Relaxed structures from a DFT study of self-trapped holes (a peroxide at charge +2) in amorphous In-Ga-Zn oxide (In:Ga:Zn = 5:1:3)

They can include metastable forms and reference structures, such as a clean host or a free molecule. Learned potentials proposed many of the starting structures, and made any amorphous part.

A periodic cell (Ga8In40O96Zn24, charge +2), relaxed in r2SCAN:
168
Lattice="12.8931 0 0 0 12.8931 0 0 0 12.8931" pbc="T T T"
O 4.006 3.943 0.064
In 9.706 8.463 0.054
In 5.684 10.214 0.153
In 6.396 6.798 0.335
O 11.515 1.438 0.378
O 1.505 2.591 0.535
Zn 0.263 4.084 0.535
O 4.725 11.984 0.643
O 8.849 12.569 0.592
O 1.287 6.091 0.746
O 4.27 6.818 0.804
O 1.971 12.269 0.771
O 0.036 9.162 1.036
O 6.018 1.894 1.069
Zn 3.115 5.277 1.135
O 7 4.785 1.236
O 8.229 7.261 1.157
Zn 7.976 1.371 1.26
In 3.437 2.261 1.293
O 9.391 2.79 1.312
In 9.166 4.969 1.347
O 7.209 10.175 1.561
O 4.525 9.577 1.844
Zn 0.897 7.73 1.943
O 10.538 6.411 2.006
O 9.911 9.41 2.02
O 12.318 3.922 2.311
In 8.819 11.32 2.259
In 3.634 11.833 2.346
In 11.136 1.889 2.42
Ga 4.223 7.839 2.427
Zn 11.76 9.572 2.535
O 2.723 3.944 2.649
O 3.779 1.007 2.884
O 2.477 7.744 2.964
O 7.413 0.839 3.113
Zn 5.64 1.523 3.104
O 5.401 6.55 3.129
In 9.072 7.622 3.132
O 0.168 1.27 3.212
O 10.039 12.89 3.243
In 6.67 4.937 3.296
In 11.908 5.777 3.38
O 12.463 7.835 3.434
In 6.21 9.854 3.38
O 8.678 5.322 3.509
In 0.959 3.215 3.622
O 2.278 11.201 3.827
O 5.48 3.362 3.9
O 5.2 11.635 3.96
O 11.975 10.747 4.114
Zn 3.792 4.356 4.159
O 8.112 10.831 4.224
Ga 8.735 1.357 4.253
O 10.253 2.467 4.261
O 7.298 8.169 4.306
O 4.597 8.727 4.283
Zn 2.77 9.386 4.309
O 0.865 5.344 4.434
In 0.512 12.438 4.37
Zn 2.075 6.809 4.658
Ga 5.463 7.19 4.983
O 10.066 8.198 5.003
In 10.278 11.853 5.107
In 9.37 4.191 5.161
O 3.79 6.077 5.244
O 11.171 5.205 5.253
In 12.198 8.743 5.319
Zn 6.777 12.168 5.252
O 7.838 2.793 5.369
In 3.693 12.092 5.43
O 6.514 5.542 5.477
O 1.482 8.487 5.481
O 8.528 0.19 5.709
O 0.763 3.006 5.749
O 1.96 0.267 5.759
In 8.292 9.309 5.837
O 11.947 0.018 5.96
O 3.712 3.486 6.008
In 5.934 3.521 6.052
O 5.26 0.332 6.181
Zn 2.402 2.053 6.422
In 0.108 5.192 6.478
Zn 10.145 6.797 6.45
O 3.636 10.305 6.565
In 12.066 2.042 6.653
O 5.713 7.925 6.738
O 6.747 10.653 6.751
O 9.583 10.75 6.769
Ga 3.566 5.168 6.868
O 12.579 10.097 6.875
Zn 8.256 1.624 7.041
O 9.02 5.248 7.007
O 12.036 7.122 6.972
In 1.724 9.553 7.241
In 7.132 6.388 7.348
Ga 5.24 9.644 7.267
O 10.138 2.244 7.396
O 1.948 5.693 7.474
O 8.641 7.961 7.48
Zn 12.728 12.053 7.63
O 6.388 2.36 7.697
Ga 5.03 1.056 7.85
O 5.148 5.102 7.802
O 12.204 4.008 8.029
Zn 10.939 10.137 7.958
Zn 8.095 11.64 7.963
O 3.254 1.504 8.116
O 0.022 1.174 8.426
O 1.468 11.299 8.526
In 10.053 4.054 8.557
O 8.447 0.553 8.722
Zn 11.687 7.272 8.874
O 2.217 8.396 8.859
O 4.977 9.78 9.138
O 11.347 11.746 9.082
In 1.965 0.323 9.22
In 10.536 0.776 9.219
O 5.734 0.394 9.385
O 6.825 6.807 9.377
O 10.838 8.926 9.415
O 8.125 3.949 9.478
In 2.046 6.323 9.499
In 8.754 8.648 9.497
O 8.056 10.582 9.6
O 10.375 5.852 9.721
In 7.067 2.078 9.775
In 0.144 3.193 9.877
In 5.306 5.213 9.874
Zn 5.402 11.514 9.942
O 2.06 4.219 9.994
O 10.894 2.683 10.14
Zn 5.509 8.162 10.051
In 2.457 10.02 10.084
O 0.109 6.703 10.166
O 3.939 6.751 10.407
O 3.312 11.93 10.372
O 5.232 3.229 10.505
In 8.347 5.689 10.677
Zn 11.579 10.569 10.689
O 1.37 1.596 10.81
O 0.394 9.553 11.052
O 9.856 0.389 11.175
In 3.175 2.926 11.156
O 8.592 7.698 11.311
Ga 11.235 5.595 11.39
In 8.487 11.696 11.358
O 6.427 11.757 11.649
O 12.454 4.279 11.691
O 6.484 5.413 11.652
Ga 0.075 7.846 11.654
O 7.677 2.18 11.812
In 9.872 2.462 12.039
O 5.675 8.431 11.99
O 10.058 10.381 12.005
O 2.949 9.663 12.101
O 9.669 4.744 12.164
Zn 3.592 7.816 12.157
O 12.539 11.956 12.17
Zn 3.326 12.368 12.205
O 3.925 1.324 12.264
O 11.363 7.242 12.271
O 1.601 6.999 12.478
Zn 5.78 0.494 12.614
In 6.137 3.526 12.606
In 0.599 0.876 12.735
Zn 10.754 12.471 12.784
In 1.076 10.532 12.879

A periodic cell (Ga8In40O96Zn24, charge +2), relaxed in HSE06:
168
Lattice="12.8931 0 0 0 12.8931 0 0 0 12.8931" pbc="T T T"
In 9.687 8.458 0.036
In 1.045 10.542 0.003
O 4.009 3.923 0.08
In 5.703 10.205 0.169
In 6.4 6.793 0.305
O 11.516 1.447 0.381
O 1.478 2.59 0.521
Zn 0.249 4.091 0.541
O 4.7 11.95 0.631
O 8.855 12.551 0.607
O 1.299 6.113 0.74
O 4.288 6.81 0.807
O 1.946 12.28 0.755
O 6.064 1.882 1.035
Zn 3.121 5.272 1.138
O 8.219 7.272 1.136
O 0.047 9.184 1.076
O 6.993 4.796 1.236
Zn 8.001 1.361 1.27
In 3.386 2.264 1.282
O 9.401 2.798 1.283
In 9.151 4.962 1.347
O 7.208 10.188 1.572
O 4.554 9.548 1.842
O 10.514 6.389 2.029
Zn 0.897 7.738 1.96
O 9.905 9.401 2.011
O 12.318 3.937 2.327
In 8.82 11.31 2.271
In 3.643 11.856 2.347
In 11.139 1.898 2.415
Ga 4.231 7.828 2.432
Zn 11.746 9.567 2.557
O 2.701 3.937 2.666
O 3.801 1.021 2.836
O 2.486 7.741 2.968
O 7.413 0.856 3.118
Zn 5.652 1.57 3.063
In 9.066 7.627 3.117
O 0.156 1.289 3.229
O 5.371 6.53 3.16
O 10.04 12.876 3.246
In 6.665 4.958 3.294
In 11.889 5.777 3.402
In 6.207 9.848 3.381
O 8.659 5.316 3.508
O 12.46 7.822 3.452
In 0.936 3.232 3.642
O 2.283 11.207 3.8
O 5.5 3.382 3.906
O 5.181 11.624 3.947
O 11.989 10.76 4.126
O 10.212 2.489 4.206
Zn 3.799 4.348 4.163
O 8.082 10.831 4.213
Ga 8.731 1.358 4.253
O 7.317 8.173 4.285
O 4.603 8.725 4.285
Zn 2.77 9.388 4.282
In 0.528 12.451 4.361
O 0.846 5.349 4.46
Zn 2.064 6.814 4.665
Ga 5.433 7.18 5
O 10.076 8.196 4.992
In 10.312 11.882 5.112
In 9.359 4.196 5.153
Zn 6.79 12.158 5.249
O 11.165 5.181 5.259
O 3.772 6.07 5.26
In 12.209 8.745 5.328
O 7.845 2.799 5.395
In 3.709 12.071 5.433
O 6.508 5.545 5.494
O 1.49 8.505 5.481
O 8.55 0.193 5.701
O 1.996 0.266 5.711
O 0.766 3.001 5.758
In 8.31 9.312 5.812
O 11.977 0.032 5.959
O 3.731 3.48 6.008
In 5.946 3.536 6.061
O 5.271 0.286 6.201
Zn 2.421 2.041 6.412
Zn 10.144 6.795 6.437
In 0.101 5.187 6.493
O 3.65 10.305 6.574
In 12.107 2.034 6.702
O 5.715 7.922 6.733
O 6.772 10.637 6.737
O 9.604 10.749 6.732
Ga 3.561 5.152 6.873
O 12.599 10.086 6.88
Zn 8.277 1.63 7.035
O 9.025 5.249 7.003
O 12.034 7.108 6.968
In 1.746 9.558 7.24
In 7.139 6.403 7.342
Ga 5.264 9.644 7.264
O 10.175 2.234 7.41
O 1.947 5.673 7.49
O 8.632 7.974 7.475
Zn 12.732 12.055 7.642
O 6.376 2.36 7.693
Ga 5.041 1.044 7.85
O 5.131 5.098 7.811
Zn 10.95 10.148 7.943
O 12.22 3.999 8.049
Zn 8.115 11.631 7.952
O 3.263 1.473 8.104
O 0.064 1.158 8.431
O 1.472 11.303 8.527
In 10.068 4.048 8.552
O 8.443 0.564 8.708
Zn 11.695 7.267 8.878
O 2.219 8.416 8.867
O 5.042 9.781 9.123
O 11.332 11.763 9.076
In 1.978 0.324 9.222
In 10.509 0.775 9.233
O 5.733 0.405 9.399
O 6.814 6.78 9.365
O 10.841 8.928 9.392
O 8.153 3.94 9.463
In 2.056 6.326 9.495
In 8.771 8.662 9.486
O 8.108 10.593 9.597
O 10.384 5.837 9.721
In 7.062 2.089 9.761
In 0.149 3.207 9.906
In 5.299 5.218 9.872
O 2.056 4.222 10.026
Zn 5.504 8.159 10.049
Zn 5.381 11.519 9.951
O 10.908 2.665 10.149
In 2.377 10.028 10.107
O 0.136 6.723 10.16
O 3.935 6.745 10.407
O 3.292 11.91 10.372
O 5.224 3.245 10.512
In 8.341 5.679 10.651
Zn 11.549 10.568 10.687
O 1.375 1.597 10.808
O 0.358 9.555 11.076
O 9.826 0.387 11.18
In 3.183 2.927 11.161
O 8.602 7.685 11.274
Ga 11.205 5.597 11.404
In 8.481 11.686 11.368
O 6.491 5.405 11.643
O 12.437 4.299 11.696
Ga 0.074 7.834 11.654
O 6.43 11.738 11.66
O 7.686 2.219 11.773
In 9.855 2.473 12.025
O 5.671 8.435 11.994
O 10.028 10.359 11.996
O 2.892 9.658 12.1
O 9.646 4.755 12.164
Zn 3.59 7.827 12.171
O 12.52 11.961 12.177
Zn 3.307 12.363 12.204
O 3.908 1.323 12.271
O 11.356 7.246 12.27
O 1.586 6.994 12.499
Zn 5.753 0.475 12.621
In 6.144 3.523 12.602
In 0.585 0.878 12.717
Zn 10.743 12.496 12.788

A periodic cell (Ga8In40O96Zn24), relaxed in r2SCAN:
168
Lattice="12.8931 0 0 0 12.8931 0 0 0 12.8931" pbc="T T T"
In 1.049 10.569 0.006
O 3.941 3.996 0.115
In 9.765 8.444 0.053
In 5.678 10.232 0.144
In 6.359 6.814 0.333
O 11.474 1.432 0.389
O 1.478 2.619 0.523
Zn 0.238 4.154 0.631
O 8.815 12.573 0.592
O 4.745 12.002 0.666
O 4.22 6.839 0.779
O 1.962 12.305 0.802
Zn 2.856 5.375 0.971
O 6.003 1.925 1.076
O 8.223 7.255 1.149
O 0.097 9.18 1.082
O 6.974 4.806 1.236
Zn 7.958 1.386 1.254
In 3.388 2.285 1.347
O 9.363 2.803 1.328
In 9.161 4.985 1.344
O 1.035 5.749 1.421
O 7.213 10.166 1.547
Zn 0.897 7.607 1.768
O 4.54 9.581 1.845
O 10.555 6.407 2.012
O 9.945 9.401 2.011
In 8.835 11.294 2.236
In 3.627 11.833 2.347
In 11.104 1.858 2.446
O 12.193 3.774 2.416
Ga 4.189 7.837 2.401
Zn 11.802 9.523 2.561
O 2.707 3.769 2.769
O 3.794 0.979 2.901
O 2.443 7.839 2.933
O 7.395 0.878 3.12
Zn 5.623 1.56 3.116
O 5.383 6.582 3.123
In 9.097 7.606 3.123
O 0.148 1.197 3.206
O 10.017 12.876 3.23
In 6.638 4.959 3.292
In 12.057 5.756 3.278
O 12.509 7.83 3.449
In 6.206 9.839 3.367
O 8.656 5.316 3.49
In 0.923 3.152 3.647
O 2.281 11.206 3.842
O 5.473 3.384 3.94
O 5.208 11.618 3.974
O 11.971 10.739 4.13
Zn 3.744 4.341 4.211
O 8.129 10.842 4.208
Ga 8.691 1.376 4.285
O 10.248 2.412 4.323
O 7.311 8.181 4.282
O 4.586 8.745 4.298
Zn 2.74 9.38 4.28
In 0.504 12.413 4.391
O 0.91 5.308 4.513
Zn 2.06 6.818 4.569
Ga 5.428 7.2 4.986
O 10.069 8.222 4.979
In 9.411 4.198 5.117
In 10.262 11.858 5.093
O 11.195 5.242 5.19
Zn 6.76 12.162 5.246
O 3.769 6.092 5.265
In 12.221 8.726 5.32
O 7.838 2.83 5.392
O 6.522 5.587 5.448
In 3.685 12.086 5.433
O 1.504 8.477 5.506
O 8.493 0.193 5.721
O 1.955 0.265 5.769
O 0.739 2.969 5.773
In 8.303 9.318 5.809
O 11.924 0.01 5.975
O 3.699 3.512 6.069
In 5.932 3.576 6.082
O 5.246 0.327 6.193
Zn 2.395 2.062 6.424
Zn 10.167 6.774 6.364
In 0.133 5.209 6.513
O 3.636 10.323 6.602
In 12.032 2.04 6.668
O 5.715 7.936 6.739
O 6.755 10.658 6.737
O 9.578 10.764 6.76
Ga 3.544 5.212 6.917
O 12.577 10.077 6.891
O 9.035 5.246 6.973
O 12.031 7.128 6.951
Zn 8.229 1.633 7.055
In 7.167 6.413 7.316
In 1.732 9.536 7.269
Ga 5.249 9.656 7.266
O 10.108 2.235 7.42
O 8.665 7.975 7.436
O 1.952 5.707 7.598
Zn 12.702 12.04 7.639
O 6.375 2.364 7.708
O 5.213 5.091 7.74
Ga 5.013 1.067 7.853
Zn 10.918 10.125 7.949
O 12.174 4.004 8.027
Zn 8.095 11.635 7.962
O 3.238 1.51 8.117
O 12.864 1.164 8.443
O 1.45 11.323 8.521
In 10.012 4.06 8.554
O 8.431 0.547 8.734
Zn 11.608 7.273 8.828
O 2.177 8.427 8.928
O 5.022 9.79 9.131
O 11.311 11.737 9.084
In 1.937 0.348 9.225
In 10.527 0.78 9.229
O 5.725 0.403 9.385
O 6.933 6.851 9.355
O 10.782 8.922 9.406
O 8.054 3.976 9.466
In 8.692 8.614 9.484
O 8.064 10.576 9.598
O 10.311 5.849 9.714
In 2.056 6.353 9.711
In 7.06 2.066 9.801
In 5.41 5.15 9.813
In 0.114 3.222 9.912
Zn 5.368 11.526 9.942
Zn 5.474 8.124 10.004
O 10.854 2.7 10.137
O 2.026 4.21 10.052
O 12.847 6.589 10.102
In 2.394 10.07 10.124
O 4.1 6.696 10.221
O 3.309 11.978 10.345
O 5.21 3.21 10.546
In 8.37 5.698 10.718
Zn 11.539 10.556 10.684
O 1.328 1.595 10.819
O 0.362 9.617 11.035
O 9.833 0.401 11.179
In 3.125 2.943 11.232
Ga 11.315 5.648 11.341
O 8.609 7.722 11.34
In 8.474 11.697 11.353
Ga 0.189 7.835 11.533
O 6.493 5.426 11.647
O 6.413 11.783 11.642
O 12.4 4.233 11.749
O 7.679 2.222 11.828
O 1.854 7.153 11.833
O 5.622 8.449 11.97
O 10.054 10.404 12.028
In 9.889 2.504 12.062
Zn 3.57 7.943 12.15
O 2.991 9.899 12.146
O 9.7 4.783 12.173
O 12.526 11.988 12.194
Zn 3.318 12.332 12.218
O 3.886 1.328 12.31
O 11.458 7.292 12.252
Zn 5.747 0.521 12.626
In 6.089 3.555 12.622
In 0.577 0.902 12.766
Zn 10.731 12.48 12.782

A periodic cell (Ga8In40O96Zn24, charge +1, net moment 1 μB), relaxed in r2SCAN:
168
Lattice="12.8931 0 0 0 12.8931 0 0 0 12.8931" pbc="T T T"
O 3.976 3.953 0.083
In 9.739 8.451 0.061
In 5.679 10.218 0.143
O 11.494 1.419 0.383
In 6.372 6.791 0.358
O 1.484 2.574 0.537
Zn 0.244 4.086 0.596
O 4.739 11.993 0.643
O 8.836 12.56 0.593
O 4.246 6.798 0.794
O 1.978 12.283 0.762
O 6.018 1.897 1.069
Zn 2.983 5.292 1.074
O 0.028 9.26 1.089
O 6.991 4.779 1.242
O 8.226 7.254 1.152
Zn 7.97 1.364 1.267
In 3.413 2.248 1.305
O 9.376 2.784 1.319
O 1.108 5.73 1.265
In 9.161 4.962 1.356
O 7.203 10.171 1.558
Zn 0.955 7.675 1.667
O 4.523 9.578 1.834
O 10.543 6.403 1.993
O 9.917 9.395 2.03
In 8.826 11.299 2.252
In 3.634 11.821 2.334
In 11.122 1.862 2.435
O 12.228 3.816 2.378
Ga 4.202 7.832 2.403
Zn 11.776 9.543 2.574
O 2.727 3.822 2.697
O 3.79 0.978 2.885
O 2.445 7.802 2.903
O 7.407 0.849 3.126
Zn 5.634 1.527 3.105
O 5.431 6.59 3.106
In 9.084 7.606 3.131
O 0.158 1.218 3.211
O 10.026 12.878 3.241
In 6.656 4.946 3.299
In 12.003 5.781 3.298
O 12.52 7.829 3.419
In 6.203 9.839 3.375
O 8.667 5.32 3.506
In 0.943 3.166 3.623
O 2.281 11.205 3.827
O 5.489 3.361 3.913
O 5.208 11.623 3.961
O 11.965 10.741 4.143
Zn 3.774 4.321 4.169
Zn 2.722 9.369 4.234
O 8.121 10.831 4.223
Ga 8.722 1.357 4.273
O 10.258 2.432 4.3
O 7.303 8.174 4.308
O 4.575 8.733 4.279
O 0.896 5.302 4.443
In 0.507 12.414 4.381
Zn 2.058 6.807 4.551
Ga 5.449 7.202 4.973
O 10.068 8.202 4.998
In 9.405 4.194 5.14
In 10.271 11.844 5.104
O 11.189 5.239 5.197
O 3.782 6.075 5.206
Zn 6.773 12.161 5.249
In 12.221 8.709 5.307
O 7.85 2.81 5.382
In 3.695 12.084 5.422
O 6.507 5.557 5.471
O 1.506 8.465 5.478
O 8.517 0.186 5.723
O 1.962 0.261 5.759
O 0.754 2.982 5.757
In 8.3 9.309 5.831
O 11.936 0.008 5.969
O 3.721 3.488 6.024
In 5.943 3.537 6.057
O 5.257 0.333 6.18
Zn 2.404 2.053 6.415
Zn 10.16 6.787 6.421
In 0.11 5.187 6.46
O 3.651 10.329 6.595
In 12.054 2.031 6.656
O 5.707 7.929 6.734
Ga 3.568 5.189 6.845
O 6.757 10.654 6.751
O 9.587 10.745 6.773
O 12.589 10.071 6.869
Zn 8.256 1.632 7.048
O 9.034 5.248 6.992
O 12.041 7.109 6.976
In 1.743 9.551 7.222
In 7.138 6.397 7.341
Ga 5.251 9.649 7.272
O 10.134 2.247 7.408
O 1.953 5.691 7.471
O 8.645 7.961 7.474
Zn 12.715 12.037 7.626
O 6.386 2.369 7.701
Ga 5.026 1.064 7.846
O 5.15 5.12 7.792
Zn 10.95 10.113 7.946
O 12.204 4.015 8.029
Zn 8.11 11.641 7.961
O 3.252 1.516 8.111
O 12.887 1.163 8.434
O 1.468 11.315 8.501
In 10.052 4.062 8.56
O 8.447 0.557 8.726
Zn 11.691 7.25 8.879
O 2.23 8.415 8.859
O 4.998 9.785 9.143
O 11.329 11.736 9.072
In 1.947 0.345 9.206
In 10.541 0.777 9.224
O 5.736 0.408 9.382
O 6.838 6.816 9.376
O 10.844 8.911 9.409
O 8.116 3.968 9.472
In 2.075 6.336 9.485
In 8.758 8.643 9.494
O 8.072 10.582 9.598
O 10.385 5.849 9.738
In 7.067 2.087 9.778
In 0.133 3.224 9.898
In 5.318 5.216 9.87
Zn 5.39 11.529 9.935
O 2.055 4.236 10.012
O 10.884 2.688 10.144
Zn 5.497 8.159 10.06
In 2.444 10.059 10.067
O 0.135 6.677 10.156
O 3.316 11.972 10.336
O 3.956 6.754 10.396
O 5.223 3.236 10.514
In 8.352 5.695 10.693
Zn 11.577 10.571 10.682
O 1.359 1.614 10.801
O 0.404 9.599 11.01
O 9.85 0.388 11.177
In 3.16 2.934 11.175
O 8.611 7.706 11.316
Ga 11.253 5.611 11.416
In 8.486 11.692 11.358
Ga 0.151 7.861 11.604
O 6.425 11.762 11.639
O 12.43 4.259 11.726
O 6.485 5.419 11.658
O 7.676 2.197 11.81
O 5.65 8.424 12.001
O 10.064 10.386 12.012
In 9.877 2.465 12.051
O 3.014 9.802 12.081
O 12.539 11.971 12.144
O 9.672 4.757 12.175
O 11.414 7.279 12.244
Zn 3.548 7.873 12.172
Zn 3.333 12.349 12.192
O 3.919 1.324 12.267
Zn 5.776 0.504 12.609
In 6.115 3.533 12.613
O 1.657 7.379 12.561
In 0.587 0.877 12.729
Zn 10.751 12.459 12.78
In 1.076 10.545 12.867

A periodic cell (Ga8In40O96Zn24, charge +1, net moment 1 μB), relaxed in HSE06:
168
Lattice="12.8931 0 0 0 12.8931 0 0 0 12.8931" pbc="T T T"
In 9.715 8.451 0.039
O 3.993 3.924 0.096
In 5.695 10.21 0.161
In 6.385 6.797 0.31
O 11.5 1.435 0.383
O 1.465 2.574 0.516
Zn 0.239 4.09 0.594
O 4.715 11.96 0.635
O 8.849 12.543 0.605
O 4.279 6.803 0.797
O 1.951 12.296 0.751
O 6.07 1.885 1.031
Zn 3.033 5.291 1.066
O 8.219 7.268 1.13
O 0.04 9.278 1.124
O 6.987 4.796 1.237
O 1.155 5.745 1.215
Zn 8 1.355 1.271
In 3.363 2.25 1.296
O 9.389 2.795 1.287
In 9.147 4.959 1.352
O 7.203 10.186 1.569
Zn 0.96 7.694 1.704
O 4.551 9.553 1.838
O 10.519 6.381 2.021
O 9.91 9.389 2.018
In 8.826 11.292 2.264
In 3.642 11.845 2.338
In 11.13 1.882 2.425
O 12.242 3.846 2.388
Ga 4.216 7.824 2.412
Zn 11.762 9.54 2.59
O 2.704 3.817 2.715
O 3.815 0.995 2.838
O 2.462 7.79 2.916
O 7.41 0.863 3.123
Zn 5.65 1.574 3.059
O 5.388 6.56 3.15
In 9.076 7.615 3.114
O 0.148 1.242 3.23
O 10.03 12.867 3.243
In 6.653 4.969 3.293
In 11.962 5.781 3.344
O 12.513 7.815 3.437
In 6.203 9.837 3.377
O 8.651 5.314 3.506
In 0.924 3.188 3.646
O 2.286 11.21 3.802
O 5.509 3.382 3.914
O 5.19 11.614 3.953
O 10.214 2.46 4.235
Zn 3.783 4.315 4.17
Zn 2.731 9.374 4.223
O 8.092 10.831 4.211
O 11.981 10.753 4.151
Ga 8.721 1.355 4.265
O 7.323 8.178 4.282
O 4.586 8.731 4.283
In 0.522 12.428 4.37
O 0.868 5.313 4.47
Zn 2.044 6.812 4.569
Ga 5.411 7.187 4.995
O 10.08 8.197 4.988
In 9.386 4.196 5.136
In 10.304 11.872 5.106
O 11.178 5.208 5.221
O 3.757 6.067 5.23
Zn 6.783 12.151 5.247
In 12.231 8.715 5.315
O 7.854 2.81 5.402
In 3.709 12.062 5.427
O 6.499 5.558 5.491
O 1.51 8.486 5.481
O 8.538 0.188 5.71
O 1.994 0.26 5.713
O 0.759 2.981 5.768
In 8.316 9.311 5.806
O 11.964 0.021 5.963
O 3.739 3.48 6.022
In 5.953 3.547 6.063
O 5.264 0.289 6.201
Zn 2.424 2.038 6.403
Zn 10.159 6.785 6.413
In 0.106 5.183 6.482
O 3.661 10.321 6.598
In 12.099 2.022 6.703
O 5.707 7.924 6.73
O 6.779 10.637 6.736
O 9.604 10.745 6.734
Ga 3.56 5.167 6.856
O 12.607 10.06 6.875
Zn 8.279 1.636 7.039
O 9.035 5.249 6.992
O 12.04 7.097 6.974
In 1.76 9.553 7.229
In 7.141 6.41 7.336
Ga 5.271 9.649 7.267
O 10.173 2.244 7.412
O 1.95 5.668 7.496
O 8.631 7.975 7.469
Zn 12.719 12.038 7.638
O 6.376 2.368 7.694
Ga 5.037 1.052 7.847
O 5.131 5.111 7.804
Zn 10.955 10.124 7.931
Zn 8.128 11.634 7.95
O 3.26 1.486 8.1
O 12.225 4.003 8.054
O 0.029 1.132 8.433
O 1.472 11.315 8.505
In 10.071 4.055 8.554
O 8.452 0.568 8.708
Zn 11.701 7.251 8.886
O 2.231 8.433 8.873
O 5.06 9.786 9.125
O 11.315 11.746 9.068
In 1.96 0.343 9.208
In 10.524 0.773 9.236
O 5.744 0.415 9.39
O 6.823 6.788 9.363
O 10.838 8.912 9.384
O 8.147 3.954 9.455
In 2.077 6.34 9.492
In 8.767 8.656 9.482
O 8.116 10.592 9.593
O 10.393 5.834 9.734
In 7.068 2.096 9.762
In 0.142 3.246 9.933
In 5.305 5.219 9.868
Zn 5.371 11.533 9.946
O 10.902 2.669 10.149
O 2.057 4.24 10.05
Zn 5.483 8.156 10.057
In 2.37 10.067 10.094
O 0.153 6.698 10.158
O 3.298 11.957 10.334
O 3.949 6.749 10.398
O 5.218 3.249 10.518
In 8.347 5.683 10.66
Zn 11.549 10.562 10.678
O 1.361 1.617 10.793
O 0.369 9.592 11.04
O 9.824 0.389 11.177
In 3.173 2.929 11.179
O 8.613 7.69 11.278
Ga 11.22 5.618 11.425
In 8.48 11.685 11.365
O 6.493 5.408 11.644
Ga 0.148 7.847 11.627
O 12.41 4.282 11.729
O 6.429 11.746 11.65
O 7.692 2.237 11.769
In 9.865 2.478 12.033
O 5.654 8.438 11.998
O 10.031 10.363 11.997
O 2.958 9.809 12.084
O 9.65 4.771 12.172
O 11.395 7.284 12.245
Zn 3.528 7.883 12.195
O 12.521 11.978 12.152
Zn 3.313 12.334 12.194
O 3.899 1.317 12.275
Zn 5.746 0.484 12.617
In 6.132 3.529 12.607
O 1.631 7.344 12.588
In 0.577 0.878 12.71
Zn 10.742 12.488 12.781
In 1.046 10.556 12.884
